Relaxed point defects in LiTa3O8 (P21/c)

Each is one defect in a periodic cell, named by the atoms that it adds and removes. Nearby atoms may have rearranged, and its site needn't be the most stable one. Unless it was free, the lattice is the bulk crystal's, which may come from another functional.

O in place of one Ta atom (Li8O65Ta23, charge -5), loosely relaxed in r2SCAN:
96
Lattice="7.4633 -5.0443 0.0059 7.4633 5.0443 0.0059 2.9227 0 14.5844" pbc="T T T"
O 6.01 -2.247 0.367
O 2.37 -0.513 0.545
O 9.983 -0.535 0.554
O 6.113 2.9 0.672
O 7.402 0.793 0.981
Li 8.772 -3.803 1.187
Ta 5.465 1.026 1.249
Li 9.179 1.215 1.316
Ta 12.791 1.441 1.268
O 14.515 0.371 1.388
O 3.762 2.084 1.498
O 10.936 2.121 1.475
O 6.788 -0.27 1.791
O 8.723 -2.265 2.229
O 12.212 -0.473 2.276
O 4.398 -0.347 2.253
O 8.431 3.108 2.29
Ta 6.618 3.797 2.276
Ta 10.332 -1.539 2.403
Ta 2.856 -1.352 2.459
O 5.71 -3.118 3.162
O 9.61 0.29 3.207
O 5.904 2.017 3.159
O 2.024 0.32 3.258
O 10.614 -2.197 4.247
O 14.279 -0.457 4.223
O 10.508 2.828 4.175
O 6.847 -0.377 4.407
Ta 9.705 1.135 4.844
Ta 9.679 -3.8 4.851
Ta 5.865 1.166 4.928
Ta 13.322 1.227 4.891
O 7.934 -2.96 5.108
O 4.128 0.472 5.072
O 11.602 0.484 5.123
O 7.984 2.079 5.096
O 5.601 -2.218 5.92
O 9.12 -0.413 5.92
O 5.651 2.834 5.911
O 9.116 4.663 5.887
Li 3.707 -1.316 6.027
Li 11.261 -1.327 6.045
Ta 7.35 -1.2 6.095
Ta 7.417 3.77 6.128
O 13.985 0.32 6.651
O 10.182 -3.046 6.775
O 6.476 0.377 6.754
O 10.179 2 6.767
O 7.612 -1.979 7.904
O 7.659 3.061 7.893
O 3.862 -0.365 7.992
O 11.332 -0.359 7.997
Ta 10.42 -3.779 8.436
Ta 10.396 1.263 8.43
Li 14.066 1.291 8.368
Li 6.633 1.283 8.465
O 12.232 -2.873 8.745
O 12.228 2.167 8.743
O 8.764 -4.66 8.806
O 8.76 0.378 8.809
O 9.908 -2.11 9.555
Ta 4.526 -1.242 9.649
O 6.217 -0.489 9.586
O 13.692 -0.503 9.559
O 9.896 2.933 9.558
Ta 8.099 -1.327 9.693
Ta 11.987 -1.229 9.655
Ta 8.122 3.776 9.719
O 3.578 0.42 10.433
O 11.047 0.424 10.439
O 7.348 -2.874 10.527
O 7.35 2.173 10.516
O 12.011 -2.109 11.419
O 8.236 -0.347 11.385
O 15.689 -0.346 11.399
O 11.984 2.948 11.424
Ta 11.056 -3.743 12.212
Ta 7.468 1.234 12.244
Ta 11.062 1.288 12.228
O 9.357 -3.024 12.287
O 5.672 0.42 12.325
O 13.134 0.406 12.333
Ta 14.927 1.24 12.327
O 9.357 2.017 12.332
O 14.275 -2.15 13.092
O 6.772 -2.133 13.068
O 10.827 -0.375 13.095
O 3.325 -0.343 13.114
Li 9.014 -1.202 13.428
Ta 5.126 -1.222 13.458
Ta 12.629 -1.24 13.483
Li 8.903 3.81 13.57
O 11.715 -2.88 13.867
O 11.723 2.172 13.856
O 7.944 0.494 14.004
O 15.361 0.506 14.032

O in place of one Ta atom (Li8O65Ta23, charge -7), loosely relaxed in r2SCAN:
96
Lattice="7.4633 -5.0443 0.0059 7.4633 5.0443 0.0059 2.9227 0 14.5844" pbc="T T T"
O 2.391 -0.558 0.512
O 6.09 -2.233 0.56
O 9.899 -0.508 0.557
O 6.104 2.889 0.614
Li 8.87 1.212 1.23
Ta 12.689 1.204 1.152
Ta 5.209 1.324 1.213
Li 8.912 -3.83 1.284
O 7.011 0.328 1.298
O 14.471 0.307 1.407
O 10.993 2.089 1.418
O 3.503 2.156 1.46
O 4.609 -0.466 2.032
O 8.486 -1.987 2.232
O 12.157 -0.466 2.212
O 8.477 3.003 2.193
Ta 6.714 -1.296 2.263
Ta 2.902 -1.359 2.442
Ta 6.749 3.723 2.446
Ta 10.337 -1.233 2.496
O 5.799 -2.967 3.002
O 5.84 2.073 3.023
O 2.177 0.335 3.122
O 9.645 0.409 3.124
O 6.374 -0.498 3.856
O 14.284 -0.456 4.122
O 10.458 2.859 4.076
O 10.512 -2.078 4.15
O 7.995 -3.164 4.822
Ta 9.779 -3.85 4.881
O 11.716 0.632 4.867
O 4.231 0.593 5.027
Ta 13.428 1.515 4.972
O 7.975 2.345 4.99
Ta 9.675 1.105 5.055
O 8.144 0.068 5.217
Ta 6.251 0.966 5.236
O 5.695 2.865 5.811
O 5.423 -2.108 5.866
O 9.104 4.725 5.879
Li 11.448 -1.296 6.007
Li 3.793 -1.124 6.144
Ta 7.356 3.808 6.137
O 10.076 -0.05 6.595
O 13.967 0.426 6.582
O 10.27 -2.971 6.706
O 10.108 2.328 6.72
O 6.265 0.501 6.934
O 7.559 3.104 7.916
O 8.142 -2.443 8.139
O 11.749 -0.354 8.139
O 3.711 -0.21 8.08
Ta 10.433 1.088 8.11
Li 14.016 1.31 8.305
Ta 10.149 -3.534 8.444
Li 6.414 1.292 8.58
O 12.152 2.172 8.608
O 8.775 0.359 8.85
O 12.089 -2.909 8.851
O 16.221 0.261 8.892
Ta 4.345 -1.262 9.538
O 6.171 -0.664 9.505
O 9.88 2.837 9.505
Ta 8.056 -1.276 9.559
Ta 8.146 3.688 9.73
O 9.963 -2.028 9.777
Ta 12.011 -1.257 9.779
O 13.75 -0.576 9.794
O 3.519 0.369 10.541
O 11.034 0.382 10.471
O 7.284 2.056 10.494
O 7.314 -2.901 10.582
O 11.945 2.914 11.419
O 8.207 -0.432 11.457
O 15.751 -0.436 11.468
O 12.026 -2.179 11.572
Ta 7.442 1.143 12.199
Ta 14.889 1.19 12.179
Ta 11.024 1.255 12.193
Ta 11.016 -3.809 12.261
O 5.64 0.358 12.346
O 9.32 1.99 12.299
O 9.317 -3.072 12.385
O 13.12 0.36 12.354
O 6.777 -2.217 13.137
O 14.259 -2.181 13.117
O 10.798 -0.388 13.141
O 3.307 -0.397 13.187
Ta 5.119 -1.311 13.439
Li 8.915 -1.259 13.405
Li 8.901 3.762 13.436
Ta 12.604 -1.32 13.49
O 11.671 2.109 13.883
O 11.689 -2.927 13.972
O 15.357 0.448 14.02
O 7.902 0.545 14.018

O in place of one Ta atom (Li8O65Ta23, charge +4, atomic moments summing to 0.8 μB), loosely relaxed in r2SCAN:
96
Lattice="7.4633 -5.0443 0.0059 7.4633 5.0443 0.0059 2.9227 0 14.5844" pbc="T T T"
O 9.394 -0.539 0.53
O 2.532 -0.671 0.614
O 5.933 -2.237 0.685
O 6.169 2.832 0.718
Ta 5.229 1.217 1.047
Li 8.575 1.262 0.97
Ta 12.766 1.121 1.135
Li 9.063 -3.499 1.178
O 3.488 1.996 1.296
O 14.397 0.232 1.445
O 6.975 0.295 1.396
O 10.844 1.759 1.994
O 8.475 -1.903 2.087
O 4.683 -0.447 2.255
O 8.561 3.009 2.3
Ta 6.726 -1.299 2.362
O 12.201 -0.636 2.405
Ta 2.866 -1.039 2.548
Ta 6.826 3.612 2.464
O 11.009 -1.419 2.664
O 10.172 0.91 2.772
O 5.841 -3.005 3.114
O 5.856 2.024 3.13
O 2.075 0.515 3.196
O 10.997 -1.877 3.848
O 6.791 -0.431 4.114
O 14.302 -0.427 4.17
O 10.514 3.048 4.205
Ta 5.86 1.186 4.927
Ta 13.34 1.23 4.918
O 8.007 -2.897 4.98
O 4.108 0.575 4.99
O 11.594 0.592 4.977
O 7.938 2.152 5.036
Ta 9.635 -3.929 5.085
Ta 9.765 1.442 5.077
O 9.112 -0.321 5.542
O 5.707 -2.164 5.834
O 5.576 2.844 5.871
O 9.049 4.651 5.892
Ta 7.483 -1.261 6.125
Ta 7.284 3.72 6.226
Li 3.974 -1.272 6.269
Li 11.318 -1.215 6.277
O 6.542 0.345 6.566
O 13.943 0.355 6.608
O 10.214 -2.982 6.702
O 10.191 2.059 6.787
O 7.738 -1.962 7.816
O 7.63 3.034 7.891
O 3.891 -0.324 8.001
O 11.342 -0.32 8.02
Ta 10.428 -3.759 8.463
Li 6.628 1.276 8.515
Li 14.049 1.299 8.475
Ta 10.425 1.281 8.572
O 12.231 -2.849 8.726
O 12.221 2.208 8.732
O 8.766 -4.659 8.763
O 8.756 0.387 8.765
O 6.265 -0.506 9.548
O 9.906 -2.118 9.566
O 13.709 -0.493 9.572
O 9.889 2.947 9.582
Ta 4.553 -1.209 9.672
Ta 8.152 -1.245 9.708
Ta 12.01 -1.228 9.65
Ta 8.146 3.842 9.747
O 7.302 -2.884 10.444
O 3.557 0.447 10.406
O 11.01 0.438 10.435
O 7.298 2.176 10.459
O 8.278 -0.374 11.399
O 15.719 -0.361 11.441
O 11.975 -2.085 11.475
O 11.994 2.94 11.454
Ta 7.418 1.255 12.1
Ta 14.845 1.295 12.128
Ta 10.977 -3.814 12.228
Ta 11.033 1.317 12.227
O 5.667 0.381 12.311
O 13.116 0.374 12.304
O 9.315 1.991 12.32
O 9.274 -3.081 12.374
O 6.799 -2.169 13.107
O 14.3 -2.17 13.121
O 3.328 -0.383 13.162
O 10.814 -0.336 13.223
Ta 12.602 -1.351 13.292
Li 8.902 -1.276 13.397
Ta 5.153 -1.244 13.436
Li 8.921 3.754 13.4
O 11.686 -2.937 13.844
O 11.701 2.169 13.88
O 7.887 0.475 13.967
O 15.215 0.467 14.074

O in place of one Ta atom (Li8O65Ta23, charge +2, atomic moments summing to 2.5 μB), loosely relaxed in r2SCAN:
96
Lattice="7.4633 -5.0443 0.0059 7.4633 5.0443 0.0059 2.9227 0 14.5844" pbc="T T T"
O 6.102 -2.172 0.632
O 2.444 -0.565 0.563
O 9.919 -0.508 0.551
O 6.014 2.901 0.741
Ta 5.339 1.155 1.043
Ta 12.678 1.32 1.073
Li 9.045 -3.615 1.212
Li 8.974 1.132 1.215
O 7.066 0.32 1.385
O 3.512 1.862 1.444
O 14.266 0.26 1.513
O 10.97 2.078 1.541
O 8.505 -2.007 2.175
O 4.685 -0.409 2.218
O 8.518 3.051 2.251
Ta 2.971 -1.272 2.376
Ta 6.88 -1.331 2.368
Ta 6.815 3.657 2.443
O 12.055 -0.548 2.535
O 10.92 -1.235 2.85
O 5.841 -2.958 3.113
O 2.17 0.402 3.161
O 9.447 0.617 3.162
O 5.86 2.042 3.155
O 11.003 -1.844 3.959
O 6.839 -0.432 4.136
O 10.504 2.885 4.099
O 14.29 -0.441 4.183
Ta 5.884 1.17 4.93
Ta 13.327 1.224 4.887
Ta 9.633 -4.008 4.961
O 8.011 -2.94 4.993
O 11.606 0.544 5.033
O 4.127 0.557 5.004
Ta 9.716 1.337 5.004
O 7.919 2.124 5.099
O 9.133 -0.403 5.675
O 5.684 -2.181 5.826
O 9.065 4.586 5.832
O 5.583 2.828 5.891
Ta 7.469 -1.306 6.141
Ta 7.285 3.721 6.23
Li 3.921 -1.32 6.286
Li 11.302 -1.229 6.269
O 6.538 0.31 6.584
O 13.965 0.368 6.598
O 10.203 -3.029 6.66
O 10.203 2.055 6.78
O 7.702 -2 7.838
O 7.622 3.039 7.903
O 3.875 -0.32 7.994
O 11.338 -0.324 8.01
Ta 10.426 -3.736 8.405
Li 6.618 1.282 8.508
Ta 10.427 1.29 8.508
Li 14.056 1.307 8.476
O 12.213 -2.839 8.713
O 8.749 0.387 8.75
O 12.22 2.217 8.73
O 8.764 -4.658 8.75
O 9.89 -2.11 9.541
O 6.25 -0.498 9.54
O 13.704 -0.488 9.569
O 9.885 2.951 9.574
Ta 4.538 -1.203 9.675
Ta 8.149 -1.223 9.713
Ta 12 -1.213 9.671
Ta 8.153 3.854 9.744
O 7.292 -2.873 10.437
O 3.55 0.452 10.413
O 11.017 0.452 10.418
O 7.299 2.181 10.454
O 11.985 -2.094 11.444
O 8.259 -0.357 11.39
O 15.708 -0.346 11.434
O 11.985 2.959 11.446
Ta 7.398 1.289 12.116
Ta 14.84 1.317 12.134
Ta 10.994 -3.763 12.204
Ta 11.003 1.305 12.232
O 9.284 -3.043 12.328
O 5.655 0.405 12.313
O 13.115 0.394 12.312
O 9.301 2.028 12.311
O 14.264 -2.166 13.116
O 6.783 -2.145 13.1
O 3.316 -0.338 13.147
O 10.785 -0.349 13.122
Li 8.952 -1.238 13.329
Ta 12.581 -1.278 13.383
Ta 5.106 -1.243 13.429
Li 8.887 3.82 13.409
O 11.671 -2.868 13.867
O 7.95 0.482 13.942
O 11.674 2.167 13.884
O 15.278 0.51 14.021

O in place of one Ta atom (Li8O65Ta23, charge -2, atomic moments summing to 0.9 μB), loosely relaxed in r2SCAN:
96
Lattice="7.4633 -5.0443 0.0059 7.4633 5.0443 0.0059 2.9227 0 14.5844" pbc="T T T"
O 6.072 -2.212 0.349
O 2.434 -0.528 0.572
O 9.956 -0.51 0.557
O 6.191 2.741 0.745
Li 8.857 -3.892 1.108
Ta 5.121 1.194 1.22
Li 9.092 1.301 1.168
Ta 12.842 1.443 1.169
O 14.513 0.283 1.399
O 3.503 2.134 1.422
O 7.309 0.227 1.474
O 11.008 2.146 1.465
O 7.199 -1.022 2.048
O 8.331 -1.759 2.188
O 12.189 -0.543 2.264
O 4.598 -0.349 2.28
O 8.52 3.003 2.278
Ta 10.458 -1.198 2.407
Ta 6.803 3.718 2.369
Ta 2.974 -1.34 2.452
O 5.727 -3.179 3.097
O 5.84 2.025 3.135
O 2.055 0.338 3.164
O 9.64 0.385 3.195
O 10.429 -2.201 4.02
O 14.274 -0.478 4.162
O 10.537 2.865 4.155
O 6.869 -0.344 4.391
Ta 9.658 -3.854 4.85
Ta 5.855 1.159 4.932
Ta 9.706 1.202 4.929
Ta 13.316 1.247 4.866
O 4.108 0.5 5.025
O 7.927 -2.958 5.053
O 11.605 0.488 5.088
O 7.975 2.103 5.07
O 9.068 4.652 5.82
O 5.601 -2.193 5.861
O 9.121 -0.395 5.876
O 5.628 2.855 5.877
Li 3.761 -1.293 6.111
Ta 7.357 -1.211 6.103
Li 11.275 -1.266 6.172
Ta 7.367 3.755 6.176
O 13.969 0.332 6.608
O 10.195 -3.043 6.716
O 6.464 0.373 6.727
O 10.187 2.008 6.757
O 7.621 -1.962 7.89
O 7.647 3.048 7.894
O 3.861 -0.35 7.997
O 11.334 -0.341 8.016
Ta 10.428 -3.753 8.409
Li 14.038 1.301 8.374
Li 6.616 1.28 8.473
Ta 10.396 1.277 8.458
O 12.223 -2.858 8.741
O 8.765 -4.654 8.777
O 8.764 0.386 8.815
O 12.217 2.184 8.753
O 9.901 -2.109 9.543
O 6.222 -0.489 9.594
O 13.694 -0.501 9.563
O 9.885 2.941 9.566
Ta 8.103 -1.31 9.697
Ta 4.525 -1.224 9.666
Ta 11.987 -1.221 9.67
Ta 8.135 3.828 9.716
O 3.573 0.433 10.437
O 7.346 -2.875 10.527
O 11.035 0.434 10.452
O 7.328 2.181 10.505
O 15.703 -0.351 11.408
O 8.247 -0.348 11.407
O 12.008 -2.089 11.453
O 11.984 2.957 11.456
Ta 11.05 -3.748 12.216
Ta 7.459 1.264 12.17
Ta 11.05 1.296 12.234
O 9.352 -3.03 12.295
O 5.686 0.418 12.35
O 13.135 0.406 12.338
Ta 14.92 1.249 12.291
O 9.341 2.018 12.355
O 6.784 -2.138 13.087
O 14.28 -2.147 13.119
O 3.341 -0.337 13.149
O 10.822 -0.341 13.154
Li 8.975 -1.193 13.346
Ta 12.626 -1.251 13.451
Ta 5.14 -1.232 13.459
Li 8.953 3.787 13.558
O 11.711 -2.874 13.889
O 11.709 2.169 13.898
O 15.376 0.496 14.033
O 7.932 0.531 14.055

O in place of one Ta atom (Li8O65Ta23, charge -4, atomic moments summing to 0.9 μB), loosely relaxed in r2SCAN:
96
Lattice="7.4633 -5.0443 0.0059 7.4633 5.0443 0.0059 2.9227 0 14.5844" pbc="T T T"
O 6.107 -2.178 0.445
O 2.404 -0.552 0.552
O 9.865 -0.663 0.654
O 6.12 2.868 0.707
O 7.407 0.709 1.025
Ta 5.347 1.065 1.235
Li 9.266 1.218 1.195
Ta 12.868 1.453 1.252
Li 8.89 -3.88 1.376
O 14.556 0.331 1.408
O 11.005 2.066 1.448
O 3.721 2.08 1.464
O 6.948 -0.313 1.781
O 4.464 -0.377 2.239
O 8.481 2.977 2.232
O 12.234 -0.543 2.303
Ta 6.734 3.743 2.312
Ta 2.913 -1.408 2.453
Ta 10.476 -1.433 2.492
O 8.959 -2.526 2.881
O 5.732 -3.158 3.149
O 5.94 1.965 3.11
O 2.035 0.164 3.21
O 9.614 0.262 3.199
O 14.267 -0.471 4.18
O 10.539 2.783 4.153
O 10.907 -2.125 4.275
O 6.802 -0.341 4.395
Ta 9.606 -3.593 4.593
Ta 9.683 1.125 4.873
Ta 5.774 1.201 4.944
Ta 13.294 1.232 4.923
O 4.051 0.518 4.976
O 11.58 0.483 5.133
O 8.008 2.112 5.066
O 7.85 -2.946 5.169
O 1.608 -0.263 5.744
O 5.53 -2.197 5.896
O 9.066 -0.421 5.894
O 5.686 2.855 5.901
Li 3.607 -1.218 5.956
Li 11.361 -1.316 6.085
Ta 7.276 -1.181 6.08
Ta 7.486 3.809 6.095
O 13.948 0.312 6.621
O 10.138 -3.026 6.668
O 6.393 0.394 6.738
O 10.142 2.002 6.753
O 7.555 -1.949 7.906
O 7.689 3.093 7.868
O 3.82 -0.342 7.975
O 11.315 -0.338 8.007
Ta 10.387 -3.731 8.33
Li 14.003 1.312 8.323
Li 6.599 1.316 8.432
Ta 10.375 1.283 8.43
O 12.19 -2.862 8.713
O 12.195 2.186 8.741
O 8.742 -4.629 8.78
O 8.744 0.39 8.816
O 9.878 -2.103 9.518
Ta 4.49 -1.211 9.642
O 6.186 -0.474 9.594
O 13.667 -0.516 9.558
O 9.873 2.947 9.562
Ta 8.069 -1.317 9.675
Ta 11.955 -1.231 9.657
Ta 8.115 3.829 9.684
O 3.553 0.428 10.436
O 11.033 0.421 10.453
O 7.334 2.193 10.511
O 7.34 -2.863 10.551
O 11.991 -2.105 11.438
O 8.221 -0.337 11.39
O 15.683 -0.335 11.396
O 11.977 2.947 11.425
Ta 11.037 -3.758 12.204
Ta 7.463 1.262 12.187
Ta 11.059 1.292 12.227
O 9.349 -3.018 12.308
O 5.68 0.426 12.342
Ta 14.916 1.235 12.32
O 9.351 2.016 12.347
O 13.133 0.393 12.377
O 6.789 -2.13 13.09
O 14.261 -2.146 13.118
O 3.328 -0.355 13.12
O 10.817 -0.362 13.134
Li 8.961 -1.233 13.374
Ta 12.599 -1.279 13.5
Ta 5.136 -1.226 13.451
Li 8.918 3.807 13.582
O 11.701 -2.905 13.888
O 11.728 2.161 13.869
O 7.966 0.513 14.029
O 15.39 0.526 14.054

O in place of one Ta atom (Li8O65Ta23, charge -6, atomic moments summing to 0.9 μB), loosely relaxed in r2SCAN:
96
Lattice="7.4633 -5.0443 0.0059 7.4633 5.0443 0.0059 2.9227 0 14.5844" pbc="T T T"
O 2.403 -0.561 0.528
O 6.099 -2.23 0.573
O 9.909 -0.512 0.562
O 6.111 2.892 0.619
Li 8.877 1.218 1.209
Ta 12.701 1.198 1.153
Ta 5.224 1.316 1.206
Li 8.912 -3.844 1.265
O 7.022 0.321 1.276
O 14.475 0.31 1.424
O 11.007 2.088 1.435
O 3.513 2.151 1.464
O 4.644 -0.466 2.081
O 8.499 -2.002 2.224
Ta 6.746 -1.297 2.25
O 12.155 -0.456 2.233
O 8.493 2.999 2.214
Ta 2.928 -1.359 2.443
Ta 6.764 3.705 2.441
Ta 10.36 -1.258 2.483
O 5.811 -2.95 3.029
O 5.846 2.074 3.018
O 2.202 0.332 3.134
O 9.629 0.388 3.154
O 6.513 -0.432 3.857
O 10.523 -2.099 4.145
O 14.296 -0.491 4.134
O 10.474 2.845 4.082
O 7.995 -3.181 4.825
Ta 9.771 -3.854 4.887
O 11.707 0.612 4.934
Ta 9.754 1.104 5.033
Ta 13.462 1.505 4.979
O 7.991 2.218 5.047
O 4.251 0.561 5.05
O 8.198 -0.148 5.218
Ta 6.19 0.946 5.273
O 5.467 -2.104 5.849
O 5.69 2.838 5.812
O 9.104 4.693 5.85
Li 11.401 -1.296 6.039
Ta 7.364 3.78 6.121
Li 3.827 -1.131 6.167
O 9.848 -0.046 6.59
O 13.978 0.399 6.582
O 10.26 -2.987 6.692
O 10.188 2.32 6.702
O 6.329 0.461 6.958
O 7.577 3.089 7.892
O 8.144 -2.436 8.139
O 11.62 -0.34 8.077
O 3.707 -0.2 8.077
Ta 10.39 1.146 8.159
Li 14.016 1.323 8.288
Ta 10.134 -3.529 8.446
Li 6.405 1.301 8.591
O 12.141 2.179 8.629
O 12.078 -2.878 8.816
O 16.213 0.262 8.882
O 8.747 0.383 8.874
Ta 4.346 -1.242 9.545
O 6.161 -0.649 9.511
O 9.859 2.835 9.486
Ta 8.046 -1.27 9.564
O 13.719 -0.563 9.709
Ta 8.119 3.701 9.724
O 9.952 -2.019 9.778
Ta 11.979 -1.238 9.756
O 3.507 0.396 10.525
O 11.028 0.411 10.451
O 7.264 2.076 10.493
O 7.301 -2.886 10.582
O 15.716 -0.422 11.449
O 11.931 2.936 11.42
O 12.025 -2.151 11.541
O 8.201 -0.42 11.456
Ta 7.438 1.156 12.193
Ta 14.884 1.216 12.182
Ta 11.018 1.271 12.189
Ta 11.016 -3.789 12.253
O 5.635 0.373 12.346
O 13.117 0.378 12.344
O 9.312 2.002 12.298
O 9.312 -3.062 12.384
O 6.77 -2.202 13.143
O 14.256 -2.17 13.115
O 10.798 -0.373 13.131
O 3.305 -0.374 13.186
Ta 5.112 -1.294 13.441
Li 8.916 -1.252 13.4
Li 8.903 3.769 13.435
Ta 12.607 -1.298 13.478
O 11.666 2.124 13.882
O 11.689 -2.906 13.954
O 7.892 0.549 14.021
O 15.358 0.457 14.026

Li in place of one O atom (Li9O63Ta24, charge +1), loosely relaxed in r2SCAN:
96
Lattice="7.4633 -5.0443 0.0059 7.4633 5.0443 0.0059 2.9227 0 14.5844" pbc="T T T"
O 2.495 -0.514 0.585
O 9.939 -0.501 0.595
O 6.163 -2.19 0.703
O 6.152 2.807 0.657
Ta 5.25 1.174 1.122
Ta 12.743 1.22 1.127
Li 8.897 -3.818 1.162
Li 8.876 1.215 1.166
O 7.043 0.293 1.44
O 14.533 0.287 1.371
O 3.59 2.113 1.474
O 11.072 2.115 1.492
O 12.21 -0.445 2.237
O 8.557 2.982 2.219
O 8.556 -2.032 2.276
O 4.72 -0.455 2.259
Ta 6.84 3.69 2.28
Ta 2.985 -1.344 2.423
Ta 6.832 -1.346 2.396
Ta 10.465 -1.315 2.388
O 5.936 -3.054 3.121
O 5.863 2.062 3.117
O 2.15 0.322 3.188
O 9.656 0.325 3.181
O 10.586 -2.158 4.119
O 14.355 -0.517 4.083
O 10.555 2.845 4.128
O 6.785 -0.504 4.174
Ta 9.751 -3.772 4.818
Ta 13.373 1.116 4.927
Ta 5.867 1.228 4.902
Ta 9.742 1.186 4.861
O 7.967 2.055 4.945
O 7.986 -2.958 5.031
O 4.161 0.499 5.033
O 11.648 0.441 5.106
O 9.101 -0.411 5.809
O 1.722 -0.327 5.865
O 5.632 2.846 5.853
Ta 7.576 3.794 5.931
O 5.69 -2.363 5.967
Li 11.012 -1.288 5.968
Li 3.803 -1.262 6.162
Ta 7.419 -1.316 6.172
O 6.523 0.32 6.579
O 10.202 -2.994 6.712
O 10.147 2.024 6.711
Li 12.957 -1.372 7.516
O 7.464 3.311 7.765
O 7.665 -1.973 7.9
O 3.877 -0.257 8.008
O 11.353 -0.298 8.011
Ta 10.418 -3.682 8.423
Li 6.523 1.234 8.441
Ta 10.412 1.326 8.415
O 12.205 -2.722 8.737
Li 14.044 1.477 8.743
O 8.75 -4.567 8.778
O 8.735 0.438 8.76
O 12.184 2.243 8.756
O 9.827 3.005 9.48
O 9.891 -2.032 9.591
O 6.215 -0.465 9.563
O 13.604 -0.443 9.563
Ta 4.492 -1.159 9.686
Ta 8.13 -1.155 9.736
Ta 8.092 3.89 9.652
Ta 11.888 -1.144 9.838
O 3.558 0.497 10.449
O 7.302 2.228 10.445
O 7.299 -2.813 10.486
O 10.966 0.506 10.463
O 8.242 -0.291 11.412
O 15.668 -0.302 11.352
O 11.994 -2.076 11.511
O 11.969 2.998 11.456
Ta 7.406 1.367 12.142
Ta 14.872 1.317 12.171
Ta 11.012 -3.747 12.265
O 9.314 -3.004 12.341
O 13.119 0.442 12.335
O 5.669 0.452 12.342
Ta 11.018 1.367 12.276
O 9.303 2.074 12.344
O 6.812 -2.114 13.115
O 14.263 -2.093 13.114
O 3.338 -0.328 13.177
O 10.804 -0.297 13.17
Li 8.952 -1.216 13.438
Li 8.947 3.813 13.45
Ta 5.172 -1.195 13.463
Ta 12.59 -1.208 13.481
O 11.693 -2.84 13.915
O 11.706 2.217 13.908
O 7.904 0.53 13.988
O 15.382 0.527 13.998

Li in place of one O atom (Li9O63Ta24, charge +3), loosely relaxed in r2SCAN:
96
Lattice="7.4633 -5.0443 0.0059 7.4633 5.0443 0.0059 2.9227 0 14.5844" pbc="T T T"
Li 4.411 -1.212 0.36
O 2.51 -0.603 0.466
O 9.971 -0.508 0.57
O 6.078 -2.14 0.651
O 6.147 2.89 0.654
Li 8.886 1.235 1.113
Ta 5.237 1.291 1.143
Li 8.894 -3.757 1.176
Ta 12.682 1.221 1.154
O 7.011 0.336 1.419
O 14.478 0.343 1.398
O 11.057 2.215 1.437
O 3.547 2.146 1.451
O 8.51 -2.01 2.225
O 4.644 -0.422 2.168
O 12.163 -0.418 2.234
O 8.5 3.031 2.23
Ta 6.805 -1.289 2.365
Ta 10.404 -1.307 2.447
Ta 6.784 3.76 2.354
Ta 2.874 -1.298 2.513
O 5.833 -2.964 3.095
O 2.079 0.373 3.138
O 5.826 2.088 3.093
O 9.585 0.353 3.157
O 10.519 -2.175 4.12
O 6.793 -0.448 4.124
O 14.274 -0.446 4.137
O 10.519 2.866 4.141
Ta 9.674 -3.823 4.865
Ta 5.827 1.2 4.891
Ta 9.669 1.166 4.873
Ta 13.291 1.225 4.901
O 7.935 -2.939 5.025
O 4.114 0.492 4.983
O 11.59 0.495 5.005
O 7.944 2.092 4.995
O 5.605 -2.201 5.848
O 9.063 -0.407 5.816
O 5.612 2.839 5.819
O 9.074 4.644 5.788
Li 3.756 -1.301 6.107
Li 11.264 -1.307 6.102
Ta 7.398 3.75 6.076
Ta 7.392 -1.316 6.168
O 6.485 0.323 6.555
O 13.961 0.321 6.558
O 10.164 -3.074 6.714
O 10.185 1.973 6.713
O 7.646 2.974 7.804
O 7.65 -2.017 7.881
O 11.372 -0.368 7.96
O 3.882 -0.347 8.007
Ta 10.409 -3.762 8.414
Li 6.504 1.21 8.356
Ta 10.463 1.263 8.396
Li 14.055 1.258 8.391
O 12.216 -2.885 8.725
O 12.248 2.17 8.74
O 8.774 -4.722 8.794
O 8.806 0.354 8.811
O 6.256 -0.506 9.542
O 9.929 2.893 9.536
Ta 8.154 3.675 9.541
O 9.891 -2.144 9.562
Ta 4.552 -1.225 9.63
Ta 12.031 -1.219 9.601
O 13.751 -0.523 9.563
Ta 8.153 -1.231 9.708
O 11.077 0.41 10.42
O 7.288 -2.876 10.542
O 3.571 0.421 10.472
O 7.343 2.125 10.493
O 12.016 -2.064 11.423
O 15.829 -0.518 11.38
O 8.22 -0.431 11.455
O 12.033 3.012 11.5
Ta 15.012 0.987 11.983
Ta 11.003 -3.579 12.109
Ta 7.451 1.229 12.162
Ta 11.098 1.269 12.175
O 9.266 -2.96 12.29
O 13.191 0.394 12.293
O 9.357 1.918 12.345
O 5.65 0.368 12.351
O 6.878 2.869 13.128
O 10.911 -0.324 13.163
O 3.103 -0.201 13.218
Li 9.309 -1.227 13.429
Ta 4.714 -1.056 13.39
Li 8.849 3.667 13.42
Ta 12.686 -1.248 13.484
O 11.701 -2.855 13.838
O 11.795 2.18 13.843
O 15.275 0.723 13.945
O 7.905 0.415 14.051
